Relaxed structures from a DFT study of Bi on Si's site at the Frank partial of interstitial type in Si (Fd-3m)

They can include metastable forms and reference structures, such as a clean host or a free molecule. Learned potentials proposed many of the starting structures, and made any amorphous part.

The defect in the dipole's cell (BiSi623, net moment 1 μB), relaxed in r2SCAN:
624
Lattice="20.0514 -20.3168 -0.0005 20.2121 20.3168 -0.0013 0 0 15.3992" pbc="T T T"
Si 25.355 -12.396 0.02
Si 18.637 -9.765 0.018
Si 14.119 -9.144 0.003
Si 20.884 -9.024 0.038
Si 14.135 -6.757 0.042
Si 25.554 6.801 0.036
Si 18.801 9.021 0.037
Si 25.581 9.189 -0.001
Si 21.05 9.771 0.015
Si 14.34 12.397 0.021
Si 25.37 -10.053 0.058
Si 27.655 -9.526 0.102
Si 27.653 -7.145 0.117
Si 20.901 -6.678 0.078
Si 29.92 -6.574 0.132
Si 23.177 -6.005 0.098
Si 16.367 -5.891 0.066
Si 23.203 -3.638 0.136
Si 16.379 -3.514 0.117
Si 11.799 -2.806 0.119
Si 18.655 -2.737 0.126
Si 21.029 2.75 0.123
Si 27.909 3.186 0.074
Si 23.304 3.535 0.11
Si 16.45 3.605 0.137
Si 23.326 5.916 0.062
Si 16.496 5.981 0.098
Si 9.777 6.56 0.131
Si 18.775 6.67 0.076
Si 12.041 7.14 0.118
Si 12.04 9.52 0.102
Si 14.324 10.054 0.058
Si 29.947 -4.18 0.174
Si 25.486 -2.966 0.157
Si 25.251 -0.594 0.243
Si 18.699 -0.366 0.189
Si 20.97 0.378 0.186
Si 14.164 2.896 0.166
Si 9.757 4.164 0.176
Si 14.172 0.476 0.278
Si 11.914 -0.292 0.424
Bi 27.733 0.37 0.513
Si 8.302 -1.337 1.472
Si 31.368 1.336 1.483
Si 6.015 -1.135 1.597
Si 33.662 1.144 1.605
Si 35.864 -1.949 1.739
Si 33.757 -1.118 1.66
Si 5.954 1.126 1.655
Si 3.844 1.956 1.739
Si 37.813 1.981 1.735
Si 22.091 18.35 1.732
Si 19.747 -19.147 1.752
Si 17.558 -15.994 1.837
Si 6.39 -4.766 1.84
Si 8.507 -3.632 1.839
Si 31.183 3.647 1.836
Si 33.301 4.785 1.839
Si 22.134 16.009 1.834
Si 19.945 19.159 1.751
Si 24.116 -16.062 1.869
Si 19.753 -15.204 1.855
Si 26.44 -13.253 1.944
Si 13.073 -13.202 1.866
Si 19.749 -12.873 1.898
Si 15.257 -12.229 1.888
Si 21.984 -12.148 1.92
Si 15.265 -9.87 1.925
Si 10.808 -9.559 1.89
Si 17.494 -9.019 1.947
Si 10.86 -7.185 1.887
Si 33.335 -4.738 1.903
Si 35.63 -4.247 1.871
Si 6.361 4.739 1.898
Si 28.838 7.234 1.887
Si 22.198 9.033 1.944
Si 28.89 9.606 1.891
Si 24.425 9.894 1.923
Si 17.709 12.154 1.919
Si 24.435 12.251 1.885
Si 19.943 12.884 1.896
Si 26.62 13.225 1.864
Si 13.256 13.253 1.946
Si 19.94 15.215 1.854
Si 28.74 -10.444 2.03
Si 22.004 -9.813 1.961
Si 24.281 -9.191 1.986
Si 31.006 -7.504 2.043
Si 24.3 -6.829 2.021
Si 17.511 -6.657 1.988
Si 26.584 -6.215 2.046
Si 12.977 -6.02 1.97
Si 19.772 -5.887 2.007
Si 12.967 -3.587 2.034
Si 19.801 -3.523 2.049
Si 15.226 -2.731 2.049
Si 24.467 2.745 2.031
Si 19.88 3.531 2.046
Si 19.916 5.894 2.004
Si 26.709 6.089 1.976
Si 13.109 6.206 2.046
Si 22.177 6.671 1.984
Si 15.389 6.827 2.02
Si 8.693 7.494 2.041
Si 15.412 9.189 1.985
Si 17.687 9.819 1.959
Si 10.956 10.436 2.031
Si 26.612 -3.808 2.088
Si 22.087 -2.796 2.068
Si 22.083 -0.417 2.132
Si 17.564 0.424 2.123
Si 17.593 2.8 2.065
Si 10.791 3.157 2.135
Si 26.71 3.668 2.052
Si 13.07 3.8 2.082
Si 28.913 -3.236 2.166
Si 15.3 -0.338 2.176
Si 24.34 0.344 2.186
Si 10.877 0.72 2.424
Si 28.934 -0.871 2.667
Si 8.827 -0.067 3.334
Si 30.943 0.077 3.389
Si 5.038 -1.926 3.544
Si 34.649 1.941 3.549
Si 32.59 -1.599 3.595
Si 2.884 -1.158 3.647
Si 36.805 1.171 3.648
Si 7.154 1.596 3.574
Si 20.759 -18.343 3.681
Si 36.85 -1.142 3.668
Si 2.845 1.155 3.664
Si 18.935 18.355 3.681
Si 20.829 -16.001 3.776
Si 23.046 -15.264 3.797
Si 16.462 -15.226 3.768
Si 23.075 -12.951 3.842
Si 16.424 -12.904 3.809
Si 18.638 -12.099 3.827
Si 11.951 -10.225 3.815
Si 9.71 -6.533 3.802
Si 5.186 -4.215 3.755
Si 9.731 -4.146 3.788
Si 32.254 -3.879 3.825
Si 7.444 3.881 3.819
Si 29.968 4.172 3.785
Si 34.506 4.232 3.754
Si 29.986 6.564 3.799
Si 32.117 7.727 3.795
Si 27.743 10.259 3.816
Si 21.055 12.112 3.825
Si 27.791 12.621 3.795
Si 23.267 12.922 3.807
Si 16.618 12.957 3.841
Si 23.229 15.243 3.765
Si 16.648 15.271 3.798
Si 18.863 16.012 3.775
Si 25.355 -12.397 3.87
Si 25.37 -10.054 3.909
Si 18.643 -9.758 3.868
Si 14.11 -9.159 3.853
Si 20.892 -9.013 3.889
Si 14.13 -6.767 3.892
Si 20.916 -6.662 3.928
Si 23.196 -5.977 3.949
Si 16.363 -5.897 3.917
Si 23.33 5.911 3.911
Si 16.496 5.981 3.948
Si 18.774 6.67 3.926
Si 25.555 6.81 3.898
Si 18.801 9.021 3.887
Si 25.581 9.198 3.855
Si 21.049 9.771 3.866
Si 14.324 10.053 3.908
Si 14.34 12.396 3.872
Si 27.655 -9.527 3.952
Si 27.655 -7.145 3.97
Si 29.928 -6.591 3.994
Si 23.235 -3.601 3.988
Si 16.376 -3.518 3.967
Si 25.522 -2.896 4.019
Si 11.799 -2.807 3.969
Si 18.652 -2.74 3.978
Si 18.692 -0.368 4.045
Si 20.96 0.377 4.048
Si 21.033 2.749 3.973
Si 27.9 2.829 3.957
Si 14.164 2.895 4.016
Si 23.315 3.527 3.957
Si 16.45 3.605 3.988
Si 9.757 4.164 4.026
Si 9.776 6.56 3.981
Si 12.041 7.14 3.968
Si 12.04 9.52 3.953
Si 29.949 -4.205 4.056
Si 25.514 -0.475 4.119
Si 14.172 0.475 4.128
Si 11.913 -0.293 4.274
Si 27.773 0.3 4.322
Si 8.302 -1.337 5.322
Si 6.015 -1.135 5.446
Si 31.416 1.359 5.361
Si 33.764 -1.115 5.53
Si 5.954 1.126 5.504
Si 33.7 1.147 5.467
Si 19.745 -19.146 5.601
Si 35.868 -1.95 5.601
Si 3.844 1.956 5.589
Si 37.81 1.981 5.584
Si 22.091 18.351 5.582
Si 19.945 19.16 5.602
Si 24.117 -16.062 5.719
Si 17.557 -15.994 5.687
Si 19.753 -15.203 5.705
Si 13.075 -13.202 5.717
Si 19.75 -12.872 5.748
Si 15.258 -12.227 5.738
Si 10.806 -9.568 5.74
Si 10.857 -7.191 5.736
Si 6.389 -4.765 5.69
Si 35.631 -4.249 5.722
Si 8.506 -3.632 5.689
Si 31.188 3.657 5.69
Si 6.361 4.738 5.747
Si 33.305 4.788 5.689
Si 28.836 7.215 5.734
Si 28.888 9.594 5.738
Si 24.433 12.253 5.737
Si 19.942 12.884 5.746
Si 26.618 13.227 5.715
Si 19.94 15.215 5.704
Si 22.133 16.01 5.684
Si 26.441 -13.254 5.794
Si 21.985 -12.146 5.769
Si 15.267 -9.869 5.775
Si 22.006 -9.811 5.81
Si 24.283 -9.186 5.835
Si 17.496 -9.017 5.796
Si 17.514 -6.655 5.837
Si 12.975 -6.025 5.82
Si 33.336 -4.737 5.752
Si 26.718 6.048 5.813
Si 22.179 6.667 5.833
Si 22.198 9.031 5.793
Si 15.412 9.189 5.835
Si 17.687 9.819 5.809
Si 24.423 9.897 5.776
Si 17.709 12.154 5.769
Si 13.256 13.254 5.798
Si 28.74 -10.444 5.88
Si 31.008 -7.512 5.902
Si 24.305 -6.823 5.87
Si 26.586 -6.206 5.896
Si 19.776 -5.883 5.856
Si 26.623 -3.799 5.933
Si 12.965 -3.591 5.884
Si 19.807 -3.52 5.897
Si 22.094 -2.791 5.915
Si 15.224 -2.734 5.899
Si 24.467 2.745 5.89
Si 17.594 2.799 5.915
Si 19.883 3.53 5.895
Si 26.724 3.608 5.874
Si 13.069 3.8 5.931
Si 19.916 5.894 5.854
Si 13.108 6.205 5.896
Si 15.388 6.826 5.869
Si 8.693 7.494 5.891
Si 10.958 10.431 5.886
Si 28.9 -3.155 5.992
Si 22.119 -0.414 5.968
Si 15.297 -0.339 6.028
Si 24.386 0.349 6.017
Si 17.56 0.423 5.976
Si 10.79 3.157 5.985
Si 28.817 -0.712 6.305
Si 10.875 0.72 6.273
Si 8.826 -0.067 7.184
Si 30.869 0.078 7.206
Si 5.039 -1.925 7.394
Si 32.542 -1.589 7.435
Si 7.152 1.596 7.425
Si 34.665 1.944 7.412
Si 20.759 -18.342 7.53
Si 2.885 -1.158 7.497
Si 36.856 -1.142 7.524
Si 2.845 1.155 7.513
Si 36.817 1.172 7.505
Si 18.94 18.354 7.535
Si 20.83 -16 7.625
Si 23.047 -15.263 7.647
Si 16.464 -15.224 7.618
Si 5.185 -4.214 7.605
Si 9.729 -4.148 7.637
Si 29.961 4.172 7.636
Si 34.507 4.234 7.606
Si 29.984 6.562 7.65
Si 32.116 7.726 7.644
Si 27.789 12.615 7.643
Si 23.228 15.247 7.614
Si 16.649 15.27 7.65
Si 18.864 16.011 7.625
Si 16.425 -12.903 7.659
Si 23.076 -12.95 7.691
Si 25.356 -12.394 7.719
Si 18.639 -12.098 7.676
Si 11.952 -10.226 7.666
Si 18.644 -9.757 7.717
Si 14.111 -9.159 7.702
Si 20.893 -9.011 7.738
Si 14.131 -6.767 7.741
Si 9.709 -6.537 7.651
Si 32.25 -3.875 7.672
Si 7.444 3.88 7.669
Si 25.563 6.787 7.736
Si 18.8 9.021 7.737
Si 25.583 9.181 7.699
Si 21.048 9.771 7.714
Si 27.742 10.251 7.663
Si 21.054 12.112 7.674
Si 14.341 12.397 7.723
Si 23.264 12.928 7.655
Si 16.619 12.956 7.692
Si 25.371 -10.052 7.757
Si 27.656 -9.524 7.801
Si 27.654 -7.142 7.817
Si 20.918 -6.661 7.777
Si 29.919 -6.563 7.832
Si 23.197 -5.974 7.797
Si 16.364 -5.897 7.766
Si 23.239 -3.598 7.836
Si 16.378 -3.517 7.816
Si 11.797 -2.809 7.818
Si 18.655 -2.738 7.826
Si 21.035 2.749 7.823
Si 27.894 2.828 7.812
Si 23.313 3.529 7.81
Si 16.449 3.605 7.836
Si 23.33 5.911 7.761
Si 16.495 5.98 7.797
Si 9.776 6.559 7.83
Si 18.773 6.67 7.775
Si 12.042 7.136 7.819
Si 12.042 9.514 7.804
Si 14.324 10.053 7.758
Si 29.938 -4.164 7.879
Si 25.525 -2.889 7.864
Si 18.706 -0.366 7.888
Si 20.981 0.376 7.886
Si 14.163 2.895 7.865
Si 9.756 4.163 7.875
Si 25.514 -0.468 7.973
Si 14.167 0.475 7.978
Si 11.909 -0.293 8.124
Si 27.771 0.308 8.137
Si 8.302 -1.337 9.171
Si 31.391 1.354 9.187
Si 6.015 -1.135 9.297
Si 33.678 1.148 9.308
Si 35.847 -1.946 9.444
Si 33.737 -1.114 9.366
Si 5.952 1.126 9.355
Si 3.843 1.956 9.439
Si 37.819 1.983 9.439
Si 22.095 18.351 9.434
Si 19.752 -19.146 9.453
Si 17.561 -15.992 9.536
Si 6.389 -4.765 9.538
Si 8.507 -3.632 9.539
Si 31.185 3.654 9.537
Si 33.303 4.788 9.539
Si 22.134 16.01 9.535
Si 19.95 19.16 9.453
Si 24.116 -16.062 9.569
Si 19.755 -15.202 9.554
Si 26.44 -13.254 9.643
Si 13.073 -13.201 9.566
Si 19.751 -12.871 9.597
Si 15.258 -12.227 9.587
Si 21.986 -12.145 9.618
Si 15.266 -9.869 9.624
Si 10.806 -9.566 9.589
Si 17.495 -9.017 9.645
Si 10.858 -7.19 9.585
Si 33.333 -4.734 9.599
Si 35.628 -4.247 9.57
Si 6.361 4.738 9.597
Si 28.835 7.219 9.583
Si 22.197 9.033 9.642
Si 28.889 9.596 9.587
Si 24.422 9.899 9.615
Si 17.71 12.153 9.62
Si 24.433 12.254 9.581
Si 19.943 12.883 9.596
Si 26.618 13.227 9.563
Si 13.254 13.256 9.646
Si 19.941 15.214 9.554
Si 28.74 -10.445 9.729
Si 22.007 -9.81 9.659
Si 24.283 -9.186 9.684
Si 31.004 -7.505 9.736
Si 24.305 -6.823 9.718
Si 17.513 -6.656 9.686
Si 26.586 -6.206 9.744
Si 12.975 -6.024 9.669
Si 19.775 -5.884 9.705
Si 12.966 -3.59 9.733
Si 19.806 -3.521 9.746
Si 15.224 -2.733 9.747
Si 24.466 2.744 9.744
Si 19.88 3.531 9.742
Si 26.723 3.609 9.727
Si 19.915 5.895 9.702
Si 26.719 6.05 9.665
Si 13.109 6.205 9.747
Si 22.177 6.67 9.681
Si 15.388 6.826 9.719
Si 8.693 7.494 9.74
Si 15.412 9.189 9.685
Si 17.687 9.818 9.66
Si 10.956 10.435 9.728
Si 26.622 -3.798 9.777
Si 28.901 -3.155 9.836
Si 22.093 -2.791 9.763
Si 22.117 -0.415 9.819
Si 17.559 0.423 9.816
Si 17.592 2.799 9.763
Si 10.791 3.157 9.835
Si 13.069 3.8 9.782
Si 15.297 -0.339 9.872
Si 24.383 0.349 9.868
Si 28.817 -0.71 10.12
Si 10.875 0.72 10.123
Si 8.826 -0.067 11.034
Si 30.862 0.086 11.052
Si 5.041 -1.927 11.245
Si 32.532 -1.585 11.284
Si 2.888 -1.158 11.348
Si 36.809 1.172 11.349
Si 7.153 1.596 11.274
Si 34.656 1.945 11.252
Si 20.761 -18.342 11.383
Si 36.849 -1.142 11.364
Si 2.846 1.155 11.366
Si 18.935 18.354 11.38
Si 20.829 -16 11.475
Si 23.046 -15.264 11.497
Si 16.466 -15.224 11.466
Si 23.075 -12.951 11.54
Si 16.427 -12.902 11.507
Si 18.64 -12.098 11.525
Si 11.951 -10.223 11.516
Si 9.711 -6.532 11.5
Si 5.186 -4.216 11.455
Si 9.731 -4.145 11.486
Si 32.249 -3.874 11.521
Si 7.444 3.881 11.519
Si 29.964 4.179 11.482
Si 34.511 4.236 11.452
Si 29.986 6.568 11.499
Si 32.117 7.73 11.494
Si 25.58 9.202 11.54
Si 27.743 10.26 11.51
Si 21.055 12.112 11.524
Si 27.791 12.622 11.491
Si 23.267 12.922 11.505
Si 16.618 12.958 11.541
Si 23.23 15.243 11.465
Si 16.647 15.272 11.497
Si 18.863 16.012 11.474
Si 25.355 -12.397 11.569
Si 25.369 -10.055 11.606
Si 18.644 -9.758 11.567
Si 27.654 -9.528 11.65
Si 14.11 -9.158 11.552
Si 20.892 -9.012 11.587
Si 14.13 -6.766 11.591
Si 20.916 -6.662 11.626
Si 23.195 -5.978 11.646
Si 16.363 -5.897 11.615
Si 23.326 5.914 11.609
Si 16.496 5.98 11.647
Si 18.774 6.67 11.625
Si 25.55 6.815 11.569
Si 18.801 9.021 11.587
Si 21.049 9.771 11.564
Si 14.323 10.054 11.607
Si 14.339 12.397 11.57
Si 27.651 -7.148 11.664
Si 29.919 -6.58 11.674
Si 29.94 -4.19 11.711
Si 23.235 -3.602 11.684
Si 16.375 -3.518 11.665
Si 25.521 -2.896 11.708
Si 11.799 -2.806 11.668
Si 18.651 -2.74 11.673
Si 18.69 -0.368 11.731
Si 20.956 0.376 11.722
Si 21.029 2.749 11.671
Si 27.897 2.834 11.662
Si 14.164 2.895 11.715
Si 23.307 3.532 11.657
Si 16.45 3.605 11.686
Si 9.757 4.164 11.725
Si 9.776 6.56 11.68
Si 12.041 7.14 11.668
Si 12.04 9.521 11.651
Si 25.514 -0.474 11.82
Si 14.172 0.475 11.827
Si 11.913 -0.292 11.973
Si 27.773 0.302 11.958
Si 8.303 -1.337 13.022
Si 31.392 1.37 13.035
Si 6.016 -1.135 13.147
Si 33.744 -1.113 13.206
Si 5.955 1.126 13.205
Si 33.678 1.151 13.153
Si 19.745 -19.146 13.303
Si 35.852 -1.946 13.289
Si 3.845 1.956 13.29
Si 37.81 1.981 13.287
Si 22.093 18.35 13.281
Si 19.946 19.159 13.299
Si 24.116 -16.061 13.419
Si 17.557 -15.994 13.386
Si 19.752 -15.204 13.404
Si 13.08 -13.192 13.414
Si 19.748 -12.873 13.447
Si 15.262 -12.223 13.436
Si 10.806 -9.559 13.439
Si 10.859 -7.185 13.435
Si 6.391 -4.766 13.389
Si 33.335 -4.737 13.445
Si 35.629 -4.246 13.419
Si 8.508 -3.632 13.389
Si 31.199 3.674 13.379
Si 6.361 4.739 13.447
Si 33.314 4.798 13.385
Si 28.835 7.234 13.428
Si 28.888 9.606 13.434
Si 24.436 12.251 13.434
Si 19.943 12.884 13.445
Si 26.62 13.225 13.414
Si 19.94 15.215 13.403
Si 22.134 16.009 13.384
Si 26.441 -13.253 13.493
Si 21.983 -12.149 13.468
Si 15.268 -9.866 13.473
Si 22.003 -9.814 13.509
Si 24.279 -9.193 13.533
Si 17.496 -9.017 13.495
Si 17.511 -6.656 13.536
Si 12.976 -6.021 13.519
Si 26.69 3.684 13.522
Si 26.7 6.095 13.495
Si 22.177 6.671 13.531
Si 22.198 9.033 13.492
Si 15.412 9.189 13.534
Si 17.687 9.818 13.509
Si 24.425 9.894 13.469
Si 17.709 12.154 13.468
Si 13.254 13.254 13.494
Si 28.74 -10.444 13.579
Si 31.004 -7.502 13.589
Si 24.298 -6.832 13.568
Si 26.58 -6.22 13.592
Si 19.772 -5.887 13.554
Si 26.614 -3.817 13.617
Si 12.967 -3.588 13.583
Si 19.8 -3.523 13.594
Si 22.086 -2.797 13.609
Si 15.225 -2.732 13.598
Si 17.592 2.799 13.614
Si 24.456 2.752 13.593
Si 19.879 3.531 13.593
Si 13.07 3.8 13.631
Si 19.916 5.894 13.553
Si 13.108 6.206 13.595
Si 15.388 6.827 13.569
Si 8.693 7.495 13.59
Si 10.956 10.437 13.58
Si 28.903 -3.208 13.666
Si 22.077 -0.418 13.651
Si 15.3 -0.338 13.725
Si 24.326 0.348 13.678
Si 17.563 0.424 13.67
Si 10.791 3.157 13.685
Si 28.919 -0.79 13.841
Si 10.877 0.72 13.973
Si 8.828 -0.067 14.884
Si 30.891 0.055 14.874
Si 5.039 -1.926 15.094
Si 32.56 -1.601 15.131
Si 7.154 1.596 15.125
Si 34.646 1.941 15.105
Si 20.759 -18.343 15.231
Si 2.884 -1.158 15.197
Si 36.852 -1.142 15.212
Si 2.845 1.155 15.213
Si 36.803 1.172 15.201
Si 18.937 18.355 15.228
Si 20.829 -16.001 15.325
Si 23.046 -15.264 15.347
Si 16.462 -15.227 15.318
Si 5.186 -4.215 15.305
Si 9.732 -4.146 15.337
Si 34.505 4.233 15.305
Si 30.023 4.283 15.325
Si 30.015 6.642 15.347
Si 32.14 7.767 15.342
Si 27.791 12.618 15.343
Si 23.23 15.244 15.314
Si 16.647 15.271 15.347
Si 18.863 16.012 15.324
Si 23.075 -12.95 15.391
Si 16.422 -12.906 15.358
Si 18.635 -12.104 15.376
Si 11.965 -10.198 15.365
Si 9.71 -6.534 15.351
Si 32.257 -3.884 15.37
Si 7.444 3.881 15.369
Si 27.743 10.255 15.364
Si 21.055 12.112 15.374
Si 23.268 12.922 15.355
Si 16.618 12.957 15.39
